Relaxed point defects in GaPZnS (Pmn21)

Each is one defect in a periodic cell, named by the atoms that it adds and removes. Nearby atoms may have rearranged, and its site needn't be the most stable one. Unless it was free, the lattice is the bulk crystal's, which may come from another functional.

One S vacancy (Ga12P12S11Zn12, charge +2), relaxed in r2SCAN:
47
Lattice="3.8322 -7.6755 5.43 3.8322 -7.6755 -5.43 7.6643 7.6755 0" pbc="T T T"
P 5.747 -6.73 -4.137
S 5.759 -2.864 -4.038
S 9.583 -2.897 -4.023
Zn 6.204 -4.829 -2.985
Ga 5.77 -8.584 -2.715
Zn 9.618 -4.849 -2.699
Ga 5.781 -0.896 -2.749
Ga 9.55 -0.933 -2.746
P 7.683 -8.678 -1.413
P 3.843 -0.981 -1.449
P 7.665 -0.99 -1.4
P 11.489 -1.021 -1.445
S 7.667 -12.466 -1.3
S 7.703 -4.789 -1.277
S 11.518 -4.799 -1.313
S 7.629 2.906 -1.285
Ga 3.84 0.917 -0.059
Ga 7.659 -14.424 -0.04
Zn 7.68 -10.522 0
Zn 11.52 -10.505 -0.004
Ga 7.686 -6.803 -0.043
Ga 11.486 -6.779 -0.044
Zn 11.488 -2.862 0.004
Zn 7.678 -2.816 0.024
Ga 7.647 0.895 -0.045
Zn 7.65 4.875 0.023
Ga 3.829 -7.127 0.198
Zn 3.832 -2.452 0.282
P 5.774 -6.678 1.304
P 9.584 -6.689 1.306
P 13.416 -6.725 1.301
P 5.743 0.987 1.297
P 9.556 0.99 1.311
S 5.765 -10.531 1.393
S 1.905 -2.9 1.423
S 5.763 -2.898 1.412
S 9.591 -2.889 1.404
Zn 12.969 -4.822 2.449
Ga 5.726 -8.576 2.711
Zn 9.533 -4.843 2.728
Ga 5.768 -0.893 2.688
Ga 9.573 -0.924 2.697
Zn 5.72 -4.846 2.75
Zn 9.6 2.819 2.756
P 7.666 -0.987 4.02
P 11.485 -0.97 4.03
S 7.643 -4.784 4.114

One S vacancy (Ga12P12S11Zn12, charge -2), loosely relaxed in r2SCAN:
47
Lattice="3.8322 -7.6755 5.43 3.8322 -7.6755 -5.43 7.6643 7.6755 0" pbc="T T T"
S 9.602 -2.937 -4.074
P 9.599 0.999 -4.051
P 5.683 -6.55 -3.979
Ga 5.714 -8.609 -2.788
Ga 9.595 -0.978 -2.766
Ga 5.714 -0.857 -2.75
Zn 9.6 -4.862 -2.691
Zn 5.466 -4.577 -2.383
Zn 9.98 2.388 -2.112
P 7.634 -8.664 -1.419
P 11.491 -1.074 -1.404
P 7.656 -0.985 -1.417
P 3.762 -0.941 -1.437
S 7.668 -12.455 -1.312
S 7.717 -4.765 -1.314
S 11.527 -4.79 -1.297
S 7.699 2.859 -1.295
Zn 4.298 -3.178 -0.689
Ga 3.565 -6.583 -0.354
Ga 7.604 -6.739 -0.059
Ga 7.668 -14.421 0.015
Zn 7.622 -10.489 0.048
Zn 11.481 -10.505 -0.003
Ga 11.501 -6.744 0.016
Zn 7.716 -2.829 0.031
Ga 3.729 0.924 0.031
Ga 7.633 0.892 0.008
Zn 7.753 4.835 0.01
Zn 11.601 -2.855 0.095
P 5.585 -6.622 1.128
P 9.542 -6.652 1.292
S 2.031 -2.892 1.313
S 5.756 -2.87 1.346
P 9.548 0.947 1.34
P 5.703 0.968 1.312
S 9.594 -10.493 1.363
S 9.623 -2.877 1.446
S 5.803 -10.632 1.533
Ga 5.706 -8.529 2.572
Zn 5.715 -4.846 2.647
Ga 5.727 -0.929 2.684
Ga 9.573 -0.888 2.738
Zn 9.582 2.867 2.669
Zn 9.594 -4.841 2.756
P 7.648 -0.965 4.05
P 11.512 -0.954 4.036
S 7.63 -4.791 4.103

One S vacancy (Ga12P12S11Zn12, charge +1, atomic moments summing to 0.4 μB), relaxed in r2SCAN:
47
Lattice="3.8322 -7.6755 5.43 3.8322 -7.6755 -5.43 7.6643 7.6755 0" pbc="T T T"
P 5.738 -6.742 -4.134
S 5.758 -2.887 -4.025
S 9.585 -2.91 -4.015
Zn 6.099 -4.859 -2.905
Zn 9.28 2.822 -2.867
Ga 5.741 -8.603 -2.709
Zn 9.611 -4.864 -2.69
Ga 5.772 -0.906 -2.741
Ga 9.588 -0.942 -2.73
P 7.671 -8.673 -1.405
P 3.825 -1.009 -1.448
P 7.67 -0.987 -1.402
P 11.495 -0.976 -1.398
S 7.672 -12.467 -1.3
S 7.695 -4.793 -1.271
S 11.51 -4.789 -1.293
S 7.637 2.897 -1.283
Ga 3.823 -6.676 -0.108
Ga 7.656 -14.435 -0.047
Zn 7.672 -10.521 0.009
Zn 11.521 -10.512 0.002
Ga 7.663 -6.797 -0.011
Ga 11.491 -6.782 -0.039
Zn 7.674 -2.814 0.027
Zn 11.49 -2.824 0.024
Ga 3.836 0.887 -0.041
Ga 7.671 0.894 -0.017
Zn 7.652 4.867 0.023
Zn 3.823 -2.602 0.205
P 5.731 -6.676 1.277
P 9.588 -6.698 1.309
P 13.422 -6.73 1.31
P 5.746 0.974 1.302
P 9.593 0.997 1.291
S 5.767 -10.561 1.417
S 1.901 -2.913 1.425
S 5.757 -2.905 1.417
S 9.585 -2.898 1.414
Ga 5.715 -8.56 2.67
Zn 5.741 -4.873 2.739
Zn 9.544 -4.854 2.732
Ga 5.756 -0.903 2.697
Ga 9.59 -0.901 2.663
Zn 9.582 2.8 2.75
P 7.675 -0.994 4.011
P 11.488 -0.982 4.02
S 7.654 -4.804 4.13

One S vacancy (Ga12P12S11Zn12, charge -1, atomic moments summing to 0.5 μB), loosely relaxed in r2SCAN:
47
Lattice="3.8322 -7.6755 5.43 3.8322 -7.6755 -5.43 7.6643 7.6755 0" pbc="T T T"
S 9.603 -2.915 -4.053
P 5.689 -6.587 -4.016
S 5.744 -2.852 -4.024
P 9.623 1.013 -4.04
Ga 5.746 -8.606 -2.791
Zn 9.551 -4.853 -2.694
Ga 9.595 -0.953 -2.748
Ga 5.726 -0.87 -2.744
Zn 5.434 -4.676 -2.457
Zn 10.01 2.665 -2.308
P 7.652 -8.671 -1.414
P 3.78 -0.972 -1.429
P 7.659 -0.989 -1.41
P 11.513 -1.031 -1.412
S 7.67 -12.46 -1.317
S 7.626 -4.776 -1.318
S 11.5 -4.781 -1.306
S 7.749 2.867 -1.316
Zn 4.022 -3.161 -0.465
Ga 3.671 -6.583 -0.287
Ga 7.666 -14.432 -0.008
Zn 7.637 -10.503 0.038
Zn 11.49 -10.511 0.012
Ga 7.626 -6.752 -0.049
Ga 11.516 -6.734 0.016
Zn 7.684 -2.836 0.027
Ga 3.763 0.913 0.03
Ga 7.656 0.904 -0.018
Zn 7.727 4.826 0.007
Zn 11.565 -2.847 0.081
P 5.639 -6.653 1.18
P 9.561 -6.663 1.296
S 2.03 -2.904 1.301
S 5.722 -2.899 1.333
P 5.73 0.972 1.306
P 9.57 0.976 1.311
S 9.605 -2.886 1.429
S 5.8 -10.648 1.526
Ga 5.712 -8.552 2.612
Zn 5.736 -4.856 2.673
Ga 5.736 -0.927 2.677
Ga 9.581 -0.89 2.703
Zn 9.574 2.864 2.684
Zn 9.613 -4.844 2.754
P 7.662 -0.97 4.045
P 11.501 -0.97 4.031
S 7.654 -4.801 4.112

One S vacancy (Ga12P12S11Zn12, charge -3, atomic moments summing to 0.5 μB), loosely relaxed in r2SCAN:
47
Lattice="3.8322 -7.6755 5.43 3.8322 -7.6755 -5.43 7.6643 7.6755 0" pbc="T T T"
P 5.756 -6.614 -4.049
S 9.592 -2.893 -4.009
Ga 5.696 -8.586 -2.74
Zn 9.622 -4.874 -2.69
Ga 5.714 -0.946 -2.722
Ga 9.584 -0.896 -2.73
Zn 5.723 -4.719 -2.563
Zn 9.754 2.774 -2.359
P 7.644 -8.654 -1.398
P 3.826 -1.266 -1.375
P 7.657 -0.986 -1.389
P 11.466 -0.828 -1.372
S 7.669 -12.454 -1.299
S 7.79 -4.78 -1.268
S 11.504 -4.737 -1.259
S 7.585 2.888 -1.267
Zn 4.019 -3.768 -1.2
Ga 3.672 -6.259 -0.293
Ga 7.676 -14.409 0.027
Zn 7.637 -10.495 0.041
Zn 11.534 -10.507 -0.032
Ga 7.622 -6.758 -0.002
Ga 11.501 -6.725 0.032
Zn 11.509 -2.694 0.031
Ga 3.783 0.735 -0.019
Ga 7.644 0.904 0.022
Zn 7.649 -2.825 0.069
Zn 7.718 4.861 0.058
S 9.649 -10.513 1.304
P 5.663 -6.668 1.253
P 9.557 -6.697 1.342
P 5.716 0.94 1.327
P 9.567 1.009 1.331
S 5.722 -10.577 1.425
P 13.422 -6.624 1.388
S 1.932 -2.859 1.42
S 5.762 -2.89 1.421
S 9.601 -2.855 1.453
Ga 5.788 -8.56 2.666
Zn 5.772 -4.842 2.691
Ga 5.755 -0.965 2.704
Ga 9.595 -0.842 2.712
Zn 9.548 2.883 2.714
Zn 9.537 -4.843 2.755
P 11.514 -0.951 4.055
P 7.688 -0.942 4.053
S 7.648 -4.856 4.161

One P vacancy (Ga12P11S12Zn12, charge +3), relaxed in r2SCAN:
47
Lattice="3.8322 -7.6755 5.43 3.8322 -7.6755 -5.43 7.6643 7.6755 0" pbc="T T T"
P 5.679 -6.692 -4.113
S 5.746 -2.91 -4.037
S 9.588 -2.902 -4.026
Ga 6.18 -0.918 -3.051
Ga 9.616 -0.919 -2.765
Ga 5.75 -8.58 -2.725
Zn 5.782 -4.839 -2.662
Zn 9.601 -4.835 -2.684
Zn 9.55 2.82 -2.694
P 7.661 -8.67 -1.423
P 7.7 -1.007 -1.372
P 11.502 -0.991 -1.405
S 7.642 -12.443 -1.323
S 3.841 -4.779 -1.335
S 7.684 -4.812 -1.31
S 11.49 -4.775 -1.305
S 7.669 2.893 -1.318
Ga 7.62 -14.394 -0.069
Ga 3.805 -6.774 -0.054
Ga 7.664 -6.797 -0.069
Ga 7.693 0.938 -0.069
Zn 7.659 -10.493 -0.013
Zn 11.539 -10.473 -0.005
Ga 11.514 -6.738 -0.048
Zn 7.7 -2.889 0.006
Zn 11.471 -2.844 0
Zn 7.638 4.811 0.005
Ga 3.832 1.354 0.314
Zn 3.833 -3.33 0.401
P 9.558 -6.655 1.294
P 13.408 -6.687 1.311
P 5.763 -6.641 1.289
P 5.811 0.969 1.316
P 9.577 0.993 1.302
S 5.767 -10.569 1.41
S 1.873 -2.872 1.414
S 5.794 -2.885 1.417
S 9.586 -2.896 1.41
Ga 5.322 -8.583 2.386
Zn 9.619 -4.827 2.738
Ga 5.74 -0.909 2.708
Ga 9.542 -0.91 2.658
Zn 9.536 2.822 2.738
Zn 5.72 -4.84 2.777
P 7.657 -0.961 4.024
S 7.674 -4.769 4.105
P 11.455 -0.988 4.054

One P vacancy (Ga12P11S12Zn12, charge -3), loosely relaxed in r2SCAN:
47
Lattice="3.8322 -7.6755 5.43 3.8322 -7.6755 -5.43 7.6643 7.6755 0" pbc="T T T"
P 5.839 -6.7 -4.169
S 9.554 -2.89 -3.998
S 5.718 -2.835 -4.014
Zn 5.705 -4.821 -2.776
Ga 5.721 -8.547 -2.739
Zn 9.553 -4.848 -2.681
Ga 9.491 -0.896 -2.704
Zn 9.642 2.787 -2.685
Ga 5.189 -0.61 -2.503
P 7.503 -0.934 -1.451
P 7.67 -8.659 -1.411
P 11.468 -0.937 -1.386
S 7.635 -4.753 -1.312
S 11.506 -4.78 -1.327
S 3.867 -4.692 -1.262
S 7.675 2.893 -1.308
Zn 3.443 -2.211 -0.312
Ga 4.013 0.374 -0.122
Ga 7.738 -14.516 -0.047
Zn 11.436 -10.575 0.026
Zn 7.696 -10.544 -0.006
Ga 11.507 -6.773 -0.021
Ga 3.915 -6.728 0.028
Ga 7.676 -6.742 -0.027
Zn 7.582 -2.755 0.011
Zn 11.485 -2.816 0.001
Ga 7.675 0.89 -0.008
Zn 7.623 4.891 0.013
S 5.741 -10.693 1.315
P 13.454 -6.723 1.29
P 9.603 -6.635 1.27
P 9.614 0.995 1.314
P 5.834 -6.826 1.405
S 1.857 -2.862 1.439
S 5.674 -2.864 1.376
S 9.559 -2.855 1.384
P 5.796 0.975 1.368
Zn 5.825 -4.862 2.681
Zn 9.538 -4.822 2.729
Ga 5.793 -0.942 2.698
Ga 9.646 -0.896 2.708
Zn 9.591 2.851 2.723
Ga 6.284 -8.903 2.887
P 11.628 -1.01 3.944
P 7.709 -1.011 4.046
S 3.866 -4.828 4.087
S 7.681 -4.885 4.16

One P vacancy (Ga12P11S12Zn12, charge +1), loosely relaxed in r2SCAN:
47
Lattice="3.8322 -7.6755 5.43 3.8322 -7.6755 -5.43 7.6643 7.6755 0" pbc="T T T"
P 5.788 -6.721 -4.205
S 9.574 -2.88 -4.039
S 5.705 -2.84 -3.979
Zn 5.818 -4.856 -2.769
Zn 9.546 -4.869 -2.771
Ga 9.54 -0.903 -2.753
Ga 5.751 -8.553 -2.748
Ga 5.709 -0.822 -2.747
Zn 9.563 2.858 -2.706
P 7.663 -8.653 -1.406
P 7.615 -0.977 -1.383
P 11.485 -0.998 -1.415
S 7.651 -12.447 -1.299
S 3.883 -4.829 -1.348
S 7.676 -4.78 -1.334
S 11.455 -4.783 -1.31
S 7.665 2.896 -1.311
Ga 3.803 0.754 -0.263
Ga 7.652 -6.744 -0.055
Ga 7.646 -14.435 -0.018
Zn 7.644 -10.496 0.022
Zn 11.471 -10.48 0.031
Ga 3.833 -6.822 -0.008
Ga 11.492 -6.768 -0.027
Zn 7.69 -2.843 -0.004
Zn 11.543 -2.816 0.049
Ga 7.667 0.919 -0.029
Zn 7.639 4.858 -0.018
Zn 3.825 -3.282 0.312
P 5.698 0.939 1.202
P 5.772 -6.663 1.32
P 13.4 -6.673 1.317
P 9.548 -6.632 1.297
P 9.581 1.002 1.313
S 1.883 -2.889 1.417
S 5.767 -2.863 1.399
S 9.599 -2.865 1.396
S 5.809 -10.483 1.499
Zn 5.738 -4.824 2.746
Zn 9.567 -4.798 2.74
Ga 5.742 -0.864 2.683
Ga 9.617 -0.895 2.673
Ga 5.91 -8.467 2.8
Zn 9.549 2.818 2.777
P 7.679 -0.976 4.009
P 11.558 -0.956 4.023
S 7.642 -4.795 4.119

One P vacancy (Ga12P11S12Zn12, charge -1), loosely relaxed in r2SCAN:
47
Lattice="3.8322 -7.6755 5.43 3.8322 -7.6755 -5.43 7.6643 7.6755 0" pbc="T T T"
P 5.72 -6.679 -4.036
S 9.609 -2.874 -4.049
Ga 5.24 -0.924 -2.877
Ga 5.65 -8.574 -2.681
Zn 5.692 -4.78 -2.685
Zn 9.581 -4.813 -2.714
Ga 9.42 -0.902 -2.734
Zn 9.637 2.855 -2.679
P 7.382 -0.965 -1.476
P 7.664 -8.645 -1.425
S 7.663 -4.706 -1.35
P 11.376 -0.93 -1.358
S 11.488 -4.787 -1.291
S 7.669 2.884 -1.319
S 3.842 -4.535 -1.228
Zn 7.668 -10.556 -0.074
Ga 7.673 -6.691 -0.118
Ga 7.716 -14.504 -0.031
Zn 11.529 -10.661 -0.039
Ga 11.52 -6.795 -0.009
Ga 3.816 -6.657 -0.022
Zn 7.621 -2.757 0.012
Zn 11.477 -2.805 0.038
Ga 7.601 0.881 -0.045
Zn 7.705 4.887 -0.027
Zn 3.798 -2.288 0.125
Ga 3.8 0.306 0.18
P 9.561 -6.671 1.243
S 9.574 -10.596 1.309
P 5.792 -6.671 1.255
P 13.444 -6.685 1.314
P 9.553 0.983 1.295
S 5.785 -10.58 1.358
S 9.562 -2.895 1.417
P 5.755 0.968 1.368
S 1.88 -2.868 1.464
S 5.76 -2.871 1.46
Ga 6.27 -8.592 2.585
Zn 5.815 -4.879 2.743
Ga 5.843 -0.913 2.745
Ga 9.729 -0.91 2.679
Zn 9.555 2.822 2.733
Zn 9.532 -4.89 2.752
P 11.779 -0.981 3.929
S 3.842 -4.848 4.081
P 7.793 -1.039 4.053
S 7.669 -5.068 4.191

One P vacancy (Ga12P11S12Zn12, charge +2, atomic moments summing to 0.4 μB), relaxed in r2SCAN:
47
Lattice="3.8322 -7.6755 5.43 3.8322 -7.6755 -5.43 7.6643 7.6755 0" pbc="T T T"
P 5.72 -6.703 -4.142
S 5.726 -2.887 -4.017
S 9.578 -2.893 -4.034
Ga 5.983 -0.889 -2.92
Ga 9.587 -0.914 -2.765
Ga 5.745 -8.571 -2.732
Zn 5.792 -4.847 -2.703
Zn 9.588 -4.84 -2.714
Zn 9.558 2.839 -2.698
P 7.663 -8.663 -1.417
P 7.673 -0.993 -1.374
P 11.49 -0.995 -1.406
S 7.65 -12.454 -1.311
S 3.856 -4.787 -1.336
S 7.682 -4.795 -1.325
S 11.486 -4.776 -1.31
S 7.662 2.895 -1.32
Ga 7.654 -6.771 -0.067
Ga 7.631 -14.421 -0.039
Zn 7.652 -10.498 -0.004
Zn 11.502 -10.482 0.017
Ga 3.819 -6.793 -0.033
Ga 11.504 -6.751 -0.042
Zn 7.691 -2.869 0.003
Zn 11.489 -2.833 0.023
Ga 7.682 0.934 -0.049
Ga 3.823 1.064 0.05
Zn 7.638 4.828 0.001
Zn 3.832 -3.253 0.333
P 5.765 -6.655 1.299
P 13.399 -6.68 1.315
P 9.551 -6.646 1.291
P 5.769 0.969 1.278
P 9.582 0.994 1.306
S 5.775 -10.543 1.429
S 1.881 -2.875 1.414
S 5.78 -2.867 1.415
S 9.583 -2.882 1.409
Ga 5.601 -8.557 2.582
Zn 9.583 -4.819 2.739
Ga 5.749 -0.883 2.702
Ga 9.579 -0.902 2.669
Zn 9.553 2.822 2.747
Zn 5.724 -4.837 2.757
P 7.671 -0.973 4.024
P 11.494 -0.98 4.046
S 7.652 -4.768 4.109

One P vacancy (Ga12P11S12Zn12, charge -2, atomic moments summing to 0.6 μB), loosely relaxed in r2SCAN:
47
Lattice="3.8322 -7.6755 5.43 3.8322 -7.6755 -5.43 7.6643 7.6755 0" pbc="T T T"
P 5.718 -6.689 -4.063
S 9.601 -2.874 -4.043
Ga 5.682 -8.572 -2.691
Zn 5.694 -4.786 -2.711
Zn 9.576 -4.825 -2.72
Ga 5.266 -0.95 -2.705
Ga 9.485 -0.889 -2.723
Zn 9.625 2.879 -2.702
P 7.502 -0.969 -1.47
P 7.669 -8.65 -1.426
P 11.424 -0.928 -1.37
S 11.49 -4.791 -1.304
S 7.66 -4.737 -1.342
S 3.835 -4.518 -1.258
S 7.67 2.893 -1.319
Ga 7.67 -6.72 -0.073
Ga 7.686 -14.498 -0.038
Zn 11.513 -10.665 -0.045
Zn 7.678 -10.541 -0.041
Ga 11.494 -6.801 0
Ga 3.833 -6.649 -0.03
Zn 7.641 -2.766 0.004
Zn 11.489 -2.799 0.033
Zn 3.809 -2.268 0.036
Ga 7.629 0.879 -0.05
Zn 7.685 4.897 -0.024
Ga 3.799 0.284 0.132
S 5.771 -10.571 1.348
S 9.596 -10.591 1.318
P 5.769 -6.686 1.265
P 9.563 -6.72 1.281
P 13.432 -6.676 1.315
P 5.755 0.967 1.341
P 9.564 0.998 1.294
S 1.897 -2.858 1.434
S 5.758 -2.873 1.434
S 9.569 -2.898 1.413
Ga 6.216 -8.579 2.729
Zn 5.813 -4.882 2.724
Zn 9.542 -4.902 2.733
Ga 5.822 -0.912 2.727
Ga 9.668 -0.901 2.689
Zn 9.566 2.842 2.723
P 11.661 -0.973 3.935
P 7.742 -1.039 4.05
S 3.845 -4.827 4.085
S 7.677 -5.063 4.168

One P vacancy (Ga12P11S12Zn12, charge -4, atomic moments summing to 0.5 μB), loosely relaxed in r2SCAN:
47
Lattice="3.8322 -7.6755 5.43 3.8322 -7.6755 -5.43 7.6643 7.6755 0" pbc="T T T"
P 5.822 -6.718 -4.16
S 5.746 -2.889 -4.039
S 9.561 -2.882 -4.001
Ga 5.741 -8.569 -2.75
Zn 5.706 -4.846 -2.771
Zn 9.548 -4.865 -2.704
Ga 9.509 -0.888 -2.695
Zn 9.626 2.811 -2.706
Ga 5.135 -0.751 -2.383
P 7.673 -8.666 -1.405
P 7.536 -0.952 -1.446
P 11.484 -0.944 -1.402
S 7.646 -4.765 -1.299
S 11.495 -4.771 -1.328
S 3.849 -4.717 -1.292
S 7.672 2.889 -1.309
Zn 3.589 -2.237 -0.371
Ga 3.921 0.387 -0.237
Ga 7.716 -14.514 -0.036
Zn 7.699 -10.547 0.015
Zn 11.444 -10.538 0.006
Ga 7.676 -6.755 0.003
Ga 11.463 -6.758 -0.005
Ga 3.903 -6.721 0.002
Zn 7.618 -2.757 0.019
Zn 11.52 -2.803 0.009
Ga 7.658 0.875 -0.008
Zn 7.64 4.886 0.016
S 5.75 -10.649 1.343
P 9.583 -6.714 1.335
P 13.432 -6.714 1.291
P 5.744 0.972 1.321
P 9.604 0.994 1.309
P 5.802 -6.783 1.384
S 1.894 -2.877 1.418
S 5.722 -2.869 1.394
S 9.592 -2.863 1.388
Zn 5.846 -4.844 2.691
Zn 9.539 -4.845 2.714
Ga 5.777 -0.922 2.679
Ga 9.628 -0.889 2.718
Zn 9.585 2.855 2.72
Ga 6.288 -8.764 2.977
P 7.681 -0.975 4.037
P 11.594 -1.004 3.957
S 3.862 -4.825 4.091
S 7.698 -4.798 4.14

One Zn vacancy (Ga12P12S12Zn11, charge -2), relaxed in r2SCAN:
47
Lattice="3.8322 -7.6755 5.43 3.8322 -7.6755 -5.43 7.6643 7.6755 0" pbc="T T T"
P 5.762 -6.705 -4.123
S 5.746 -2.882 -4.024
S 9.572 -2.883 -4.031
Ga 5.729 -8.645 -2.782
Zn 5.663 -4.866 -2.681
Zn 9.554 -4.855 -2.712
Ga 5.658 -0.899 -2.688
Ga 9.576 -0.909 -2.728
Zn 9.653 2.828 -2.667
P 7.658 -8.644 -1.42
P 7.645 -0.979 -1.409
P 11.496 -0.976 -1.396
S 7.665 -12.464 -1.326
S 3.831 -4.758 -1.285
S 7.651 -4.782 -1.316
S 11.485 -4.795 -1.314
P 3.822 -1.133 -1.312
S 7.673 2.889 -1.316
Ga 3.825 -6.706 -0.083
Ga 3.826 0.82 -0.08
Ga 7.673 -14.435 -0.029
Zn 7.667 -10.498 0
Zn 11.483 -10.507 0.009
Ga 7.646 -6.76 -0.028
Ga 11.491 -6.764 -0.016
Zn 11.507 -2.828 0.014
Ga 7.655 0.91 -0.02
Zn 7.717 4.858 0.049
Zn 7.602 -2.818 0.053
P 5.728 -6.684 1.306
P 9.573 -6.699 1.313
P 13.413 -6.691 1.314
P 5.733 0.96 1.311
P 9.583 0.993 1.309
S 5.756 -10.555 1.405
S 1.936 -2.872 1.375
S 5.737 -2.872 1.394
S 9.592 -2.877 1.401
Ga 5.828 -8.553 2.727
Zn 5.766 -4.78 2.678
Zn 9.578 -4.839 2.732
Ga 5.757 -0.973 2.66
Ga 9.594 -0.895 2.694
Zn 9.56 2.905 2.673
P 7.667 -0.969 4.031
P 11.514 -0.976 4.018
S 7.673 -4.799 4.129

One Ga vacancy (Ga11P12S12Zn12, charge -3), relaxed in r2SCAN:
47
Lattice="3.8322 -7.6755 5.43 3.8322 -7.6755 -5.43 7.6643 7.6755 0" pbc="T T T"
P 5.588 -6.702 -4.22
S 5.752 -2.889 -4.024
S 9.584 -2.874 -4.028
Ga 5.768 -8.479 -2.79
Zn 5.76 -4.948 -2.761
Ga 9.58 -0.8 -2.797
Zn 9.555 2.722 -2.791
Zn 9.605 -4.83 -2.705
Ga 5.728 -0.925 -2.716
P 7.663 -8.631 -1.389
P 3.804 -0.958 -1.391
P 7.674 -0.979 -1.402
P 11.503 -0.965 -1.415
S 7.656 -12.466 -1.305
S 3.833 -4.795 -1.319
S 7.683 -4.786 -1.308
S 11.511 -4.808 -1.31
S 7.666 2.876 -1.312
Zn 7.662 -10.558 -0.074
Zn 7.657 4.938 -0.079
Zn 11.498 -10.509 0.004
Ga 3.833 -6.762 -0.014
Ga 7.648 -6.758 -0.003
Zn 3.798 -2.829 0.004
Zn 7.661 -2.826 0.012
Zn 11.524 -2.831 -0.008
Ga 7.678 0.909 -0.013
Ga 11.583 -6.778 0.072
Ga 3.746 0.903 0.079
P 13.592 -6.716 1.18
P 5.741 -6.711 1.346
P 9.575 -6.712 1.321
P 5.76 0.979 1.32
P 9.584 0.975 1.334
S 5.772 -10.581 1.376
S 1.895 -2.861 1.391
S 5.748 -2.869 1.396
S 9.584 -2.902 1.378
Ga 5.645 -8.631 2.747
Zn 9.571 -4.853 2.734
Ga 5.759 -0.897 2.719
Ga 9.675 -0.924 2.749
Zn 5.648 -4.842 2.773
Zn 9.663 2.864 2.751
P 7.686 -0.965 4.032
S 7.658 -4.809 4.119
P 11.49 -0.816 4.118

One Ga vacancy (Ga11P12S12Zn12, charge -2, atomic moments summing to 0.6 μB), relaxed in r2SCAN:
47
Lattice="3.8322 -7.6755 5.43 3.8322 -7.6755 -5.43 7.6643 7.6755 0" pbc="T T T"
P 5.637 -6.762 -4.247
S 5.742 -2.882 -4.049
S 9.581 -2.875 -4.025
Ga 5.748 -8.548 -2.786
Zn 5.689 -4.914 -2.808
Ga 9.573 -0.799 -2.8
Zn 9.558 2.724 -2.804
Zn 9.591 -4.825 -2.702
Ga 5.753 -0.919 -2.738
P 7.658 -8.615 -1.399
P 3.84 -0.98 -1.411
P 7.678 -0.976 -1.403
P 11.492 -0.974 -1.418
S 7.661 -12.476 -1.276
S 3.826 -4.806 -1.329
S 7.639 -4.784 -1.347
S 11.49 -4.799 -1.299
S 7.679 2.881 -1.318
Zn 7.641 -10.541 -0.078
Zn 11.503 -10.517 0.003
Ga 3.83 -6.771 -0.018
Ga 7.638 -6.74 -0.017
Zn 3.828 -2.837 0
Zn 7.669 -2.823 0.016
Zn 11.499 -2.827 0.006
Ga 3.79 0.89 0.01
Ga 7.67 0.911 -0.013
Zn 7.677 4.875 -0.009
Ga 11.563 -6.755 0.081
P 13.589 -6.722 1.165
P 5.735 -6.692 1.34
P 9.563 -6.691 1.317
P 5.751 0.983 1.323
P 9.583 0.994 1.343
S 5.753 -10.564 1.39
S 1.926 -2.894 1.404
S 5.759 -2.872 1.399
S 9.593 -2.858 1.431
Ga 5.708 -8.604 2.724
Zn 9.576 -4.838 2.736
Ga 5.756 -0.901 2.709
Zn 5.641 -4.83 2.779
Ga 9.639 -0.854 2.791
Zn 9.658 2.851 2.793
S 7.659 -4.809 4.114
P 7.667 -0.951 4.058
P 11.548 -0.891 4.144

One interstitial S atom (Ga12P12S13Zn12, charge -2), loosely relaxed in r2SCAN:
49
Lattice="3.8322 -7.6755 5.43 3.8322 -7.6755 -5.43 7.6643 7.6755 0" pbc="T T T"
P 5.727 -6.739 -4.146
P 9.587 0.945 -4.076
S 5.68 -2.874 -4.007
S 9.567 -2.898 -4.039
Ga 5.761 -8.613 -2.764
Zn 5.382 -4.912 -2.809
Ga 5.739 -0.829 -2.787
Ga 9.586 -0.946 -2.702
Zn 9.454 2.801 -2.689
Zn 9.604 -4.849 -2.645
P 7.652 -8.702 -1.41
S 7.105 -4.968 -1.428
S 12.116 -5.002 -1.432
P 3.845 -0.978 -1.407
P 7.632 -0.97 -1.405
P 11.538 -1.045 -1.429
P 11.436 -8.622 -1.278
S 3.645 -4.826 -1.269
S 7.603 2.872 -1.26
S 9.614 -4.069 -0.579
Ga 3.85 -6.861 -0.052
Ga 7.604 -6.744 -0.1
Zn 7.753 -2.905 -0.071
Zn 11.48 -2.945 -0.055
Ga 7.668 -14.441 -0.005
Zn 7.618 -10.519 0.023
Ga 11.516 -6.681 -0.014
Zn 3.904 -2.84 -0.011
Ga 3.841 0.897 0.008
Ga 7.674 0.889 0.01
Zn 7.66 4.833 0.043
Zn 11.455 -10.518 0.057
P 5.742 -6.753 1.322
P 9.54 -6.599 1.272
P 9.638 0.917 1.285
S 5.706 -10.59 1.432
S 1.984 -2.892 1.366
S 5.812 -2.902 1.395
P 5.758 0.974 1.366
S 9.541 -2.663 1.795
Zn 9.978 2.774 2.573
Ga 5.718 -8.609 2.724
Zn 5.868 -4.871 2.691
Zn 9.541 -4.75 2.731
Ga 5.765 -0.941 2.722
Ga 9.546 -0.775 2.91
S 4.046 -4.795 4.146
P 11.508 -0.959 4.106
S 7.685 -4.806 4.187
